Relaxed structures from a DFT study of the reaction O-SiH2(NHtBu)* + H2O + H2O → O-SiH2(OH)* + tBuNH2 + H2O (co-reactant's ligand exchange; following O-H* + SiH2(NHtBu)2 → O-SiH2(NHtBu)* + tBuNH2; the grafted Si is bonded to one O of the surface) on α-cristobalite SiO2(101) with 4.9 single silanols per nm²

They can include metastable forms and reference structures, such as a clean host or a free molecule. Learned potentials proposed many of the starting structures, and made any amorphous part.

A slab (H18O65Si33), relaxed in r2SCAN+rVV10 with the first 40 atoms held:
116
Lattice="12.8567 0 0 -2.0524 12.6918 0 0 0 25" pbc="T T F"
H 7.08 2.814 6
H 3.353 5.987 6
H -0.375 9.16 6
H 8.755 12.333 6
H 1.73 0.184 6.474
H 10.859 3.357 6.474
H 7.132 6.53 6.474
H 3.405 9.703 6.474
O 5.86 1.102 7.332
O 2.133 4.275 7.332
O 11.262 7.448 7.332
O 7.535 10.621 7.332
Si 6.589 2.542 7.355
Si 2.862 5.715 7.355
Si -0.866 8.888 7.355
Si 8.264 12.061 7.355
Si 2.254 0.295 7.843
O 9.267 0.518 7.774
Si 11.383 3.467 7.843
O 5.539 3.691 7.774
Si 7.656 6.64 7.843
O 1.812 6.864 7.774
Si 3.929 9.813 7.843
O 10.941 10.037 7.774
O 0 2.816 7.898
O 9.129 5.989 7.898
O 5.402 9.162 7.898
O 1.675 12.335 7.898
Si 5.232 0.017 8.345
O 2.383 1.84 8.29
Si 1.505 3.19 8.345
O 11.512 5.013 8.29
Si 10.634 6.363 8.345
O 7.785 8.186 8.29
Si 6.907 9.536 8.345
O 4.058 11.358 8.29
O 7.806 2.577 8.414
O 4.078 5.75 8.414
O 0.351 8.923 8.414
O 9.481 12.096 8.414
Si 10.775 11.238 8.845
Si 9.11 1.721 8.851
O 10.409 2.678 8.862
Si 5.379 4.892 8.854
O 6.679 5.85 8.862
Si 1.649 8.063 8.85
O 2.949 9.023 8.867
O -0.77 12.184 8.868
O 5.207 0.613 9.843
O 1.559 3.849 9.814
O 10.691 7.023 9.812
O 6.899 10.176 9.832
O 5.211 4.303 10.349
O 1.452 7.467 10.339
O 10.52 10.664 10.331
O 8.962 1.153 10.356
O 0.249 2.1 11.231
O 9.248 5.338 11.189
Si 0.938 3.564 11.269
Si 10.033 6.751 11.252
O 5.5 8.552 11.331
Si 6.307 9.953 11.319
Si 4.666 0.451 11.351
O 1.859 11.718 11.53
O -0.145 4.712 11.616
O 9.013 7.944 11.605
O 3.644 1.648 11.696
O 5.327 11.168 11.733
Si 11.094 10.814 11.832
Si 9.518 1.387 11.863
Si 5.734 4.535 11.867
Si 1.969 7.625 11.864
O -0.289 10.148 11.887
O 3.447 7.016 12.044
O 10.991 0.768 12.073
O 7.206 3.907 12.088
O 9.624 2.955 12.23
O 5.866 6.106 12.205
Si 8.745 4.304 12.336
O 2.072 9.186 12.278
O -1.58 12.359 12.262
O 5.923 0.559 12.354
Si 12.543 1.078 12.361
O 2.099 3.65 12.387
O 11.199 6.744 12.374
Si 4.969 7.438 12.387
O 7.52 9.956 12.388
Si 1.196 10.53 12.382
Si -0.357 5.856 12.743
Si 3.415 2.808 12.814
O 0.932 6.831 12.824
Si 8.808 9.059 12.763
O 10.107 10.028 12.844
Si 5.151 12.369 12.802
O 8.508 0.623 12.858
O 4.701 3.787 12.859
O -0.094 1.752 13.827
O 8.95 5.01 13.793
O 5.039 7.999 13.902
O 1.147 11.033 13.949
H 0.813 1.745 14.168
H 9.846 4.956 14.155
O -0.724 5.166 14.172
O 8.492 8.338 14.183
O 3.048 2.184 14.259
H 8.709 7.401 14.258
H 5.902 8.224 14.265
O 4.875 11.798 14.286
H -0.333 4.307 14.361
H 0.734 10.423 14.567
H 3.693 1.6 14.705
H 2.039 12.215 14.829
O 4.655 0.194 15.268
Si 4.121 12.366 15.625
H 6.881 0.851 16.165
H 4.082 11.24 16.58

A slab (H18O65Si33), relaxed in r2SCAN+rVV10 with the first 40 atoms held:
116
Lattice="12.8567 0 0 -2.0524 12.6918 0 0 0 25" pbc="T T F"
H 7.08 2.814 6
H 3.353 5.987 6
H -0.375 9.16 6
H 8.755 12.333 6
H 1.73 0.184 6.474
H 10.859 3.357 6.474
H 7.132 6.53 6.474
H 3.405 9.703 6.474
O 5.86 1.102 7.332
O 2.133 4.275 7.332
O 11.262 7.448 7.332
O 7.535 10.621 7.332
Si 6.589 2.542 7.355
Si 2.862 5.715 7.355
Si -0.866 8.888 7.355
Si 8.264 12.061 7.355
Si 2.254 0.294 7.843
O 9.266 0.518 7.774
Si 11.383 3.467 7.843
O 5.539 3.691 7.774
Si 7.656 6.64 7.843
O 1.812 6.864 7.774
Si 3.929 9.813 7.843
O 10.942 10.037 7.774
O 0 2.816 7.898
O 9.129 5.989 7.898
O 5.402 9.162 7.898
O 1.675 12.335 7.898
Si 5.232 0.017 8.345
O 2.383 1.84 8.29
Si 1.505 3.19 8.345
O 11.512 5.013 8.29
Si 10.634 6.363 8.345
O 7.785 8.186 8.29
Si 6.907 9.536 8.345
O 4.058 11.358 8.29
O 7.806 2.577 8.414
O 4.078 5.75 8.414
O 0.351 8.923 8.414
O 9.48 12.096 8.414
Si 9.109 1.722 8.849
Si 1.643 8.063 8.849
Si 10.779 11.238 8.846
O 10.409 2.679 8.862
Si 5.377 4.892 8.858
O 6.679 5.849 8.863
O 2.953 9.013 8.868
O -0.773 12.19 8.866
O 5.28 0.627 9.841
O 1.549 3.84 9.819
O 10.666 7.024 9.816
O 6.907 10.129 9.848
O 1.373 7.491 10.331
O 10.56 10.661 10.337
O 8.954 1.152 10.351
O 5.203 4.317 10.358
O 0.172 2.115 11.216
O 9.235 5.343 11.211
Si 4.663 0.37 11.308
Si 0.913 3.552 11.266
Si 10.029 6.75 11.265
Si 6.32 9.929 11.337
O 1.847 11.635 11.3
O 5.543 8.523 11.453
O 3.625 1.559 11.647
O -0.141 4.718 11.63
O 9.011 7.942 11.654
O 5.33 11.158 11.678
Si 1.951 7.616 11.836
Si -1.72 10.841 11.837
Si 9.479 1.383 11.866
Si 5.701 4.512 11.891
O 3.419 6.963 11.867
O -0.256 10.18 11.952
O 10.943 0.747 12.1
O 7.184 3.905 12.098
O 9.599 2.95 12.236
O -1.583 12.396 12.243
O 5.796 6.066 12.305
O 2.091 9.165 12.292
Si 1.266 10.548 12.346
O 5.823 0.405 12.438
Si 12.498 1.085 12.356
O 2.083 3.579 12.381
Si 8.723 4.302 12.35
O 11.204 6.749 12.374
Si 4.878 7.398 12.423
O 7.546 9.999 12.398
O 8.431 0.639 12.838
Si 3.396 2.713 12.761
O 4.678 3.689 12.841
Si -0.354 5.865 12.754
O 0.945 6.824 12.83
Si 8.843 9.106 12.76
O 10.134 10.066 12.841
Si 5.133 12.304 12.803
O -0.137 1.759 13.822
O 8.925 5.001 13.811
O 1.39 11.237 13.819
O 4.686 7.887 13.934
H 0.77 1.729 14.158
O 3.022 2.028 14.193
H 9.824 4.964 14.166
O -0.733 5.182 14.183
O 8.574 8.455 14.237
H 8.623 7.495 14.315
O 4.999 11.644 14.268
H 3.488 1.219 14.426
H -0.327 4.335 14.392
H 5.294 8.463 14.436
H 1.557 10.656 14.563
H 7.173 9.258 15.056
O 6.284 9.534 15.347
Si 5.893 11.116 15.53
H 7.126 11.925 15.649
H 5.024 11.208 16.716

A slab (H18O65Si33), relaxed in r2SCAN+rVV10 with the first 40 atoms held:
116
Lattice="12.8567 0 0 -2.0524 12.6918 0 0 0 25" pbc="T T F"
H 7.08 2.814 6
H 3.353 5.987 6
H -0.375 9.16 6
H 8.755 12.333 6
H 1.73 0.184 6.474
H 10.859 3.357 6.474
H 7.132 6.53 6.474
H 3.405 9.703 6.474
O 5.86 1.102 7.332
O 2.133 4.275 7.332
O 11.262 7.448 7.332
O 7.535 10.621 7.332
Si 6.589 2.542 7.355
Si 2.862 5.715 7.355
Si -0.866 8.888 7.355
Si 8.264 12.061 7.355
Si 2.254 0.294 7.843
O 9.266 0.518 7.774
Si 11.383 3.467 7.843
O 5.539 3.691 7.774
Si 7.656 6.64 7.843
O 1.812 6.864 7.774
Si 3.929 9.813 7.843
O 10.942 10.037 7.774
O 0 2.816 7.898
O 9.129 5.989 7.898
O 5.402 9.162 7.898
O 1.675 12.335 7.898
Si 5.232 0.017 8.345
O 2.383 1.84 8.29
Si 1.505 3.19 8.345
O 11.512 5.013 8.29
Si 10.634 6.363 8.345
O 7.785 8.186 8.29
Si 6.907 9.536 8.345
O 4.058 11.358 8.29
O 7.806 2.577 8.414
O 4.078 5.75 8.414
O 0.351 8.923 8.414
O 9.48 12.096 8.414
Si 9.107 1.721 8.848
Si 5.374 4.892 8.848
Si 10.779 11.24 8.842
O 10.408 2.677 8.864
O 6.68 5.845 8.866
Si 1.647 8.064 8.851
O 2.955 9.016 8.865
O -0.773 12.191 8.866
O 5.291 0.647 9.832
O 1.545 3.834 9.824
O 10.666 7 9.83
O 6.921 10.121 9.853
O 8.935 1.141 10.344
O 5.16 4.3 10.335
O 1.415 7.491 10.338
O 10.565 10.657 10.331
O 0.207 2.096 11.236
Si 4.712 0.343 11.303
Si 0.945 3.534 11.288
O 9.276 5.319 11.271
Si 10.086 6.718 11.306
O 1.94 11.591 11.279
Si 6.366 9.892 11.35
O 5.626 8.468 11.463
O 3.632 1.487 11.684
O -0.098 4.691 11.695
O 9.073 7.908 11.727
O 5.361 11.095 11.725
Si 9.508 1.332 11.846
Si 5.737 4.455 11.837
O 3.491 6.946 11.849
Si 2.023 7.614 11.835
Si -1.646 10.827 11.803
O 7.211 3.803 11.932
O -0.186 10.162 11.861
O 10.972 0.67 11.997
O 9.638 2.894 12.244
O -1.519 12.379 12.227
Si 12.505 1.04 12.332
Si 8.723 4.218 12.324
O 5.871 5.997 12.287
O 2.162 9.157 12.297
Si 1.32 10.528 12.338
O 5.888 0.401 12.41
O 2.142 3.523 12.377
O 11.275 6.71 12.396
Si 4.955 7.337 12.42
O 7.602 9.961 12.405
O 8.492 0.577 12.842
Si 3.459 2.674 12.764
O 4.744 3.646 12.832
Si -0.26 5.861 12.811
O 1.032 6.822 12.833
Si 8.922 9.12 12.779
O 10.234 10.049 12.835
Si 5.168 12.274 12.818
O -0.27 1.667 13.826
O 8.863 4.78 13.845
O 1.375 11.117 13.845
O 4.802 7.771 13.949
H 1.214 12.052 13.999
H 8.328 5.543 14.084
H 0.602 1.839 14.194
O 3.208 1.943 14.205
O -0.417 5.262 14.304
O 8.652 8.558 14.301
O 4.993 11.664 14.295
H 5.349 8.416 14.438
H 11.703 4.664 14.458
H 9.432 8.379 14.833
H 3.536 2.38 14.993
H 7.184 9.331 15.066
O 6.273 9.534 15.342
Si 5.79 11.084 15.592
H 6.977 11.924 15.869
H 4.829 11.06 16.706
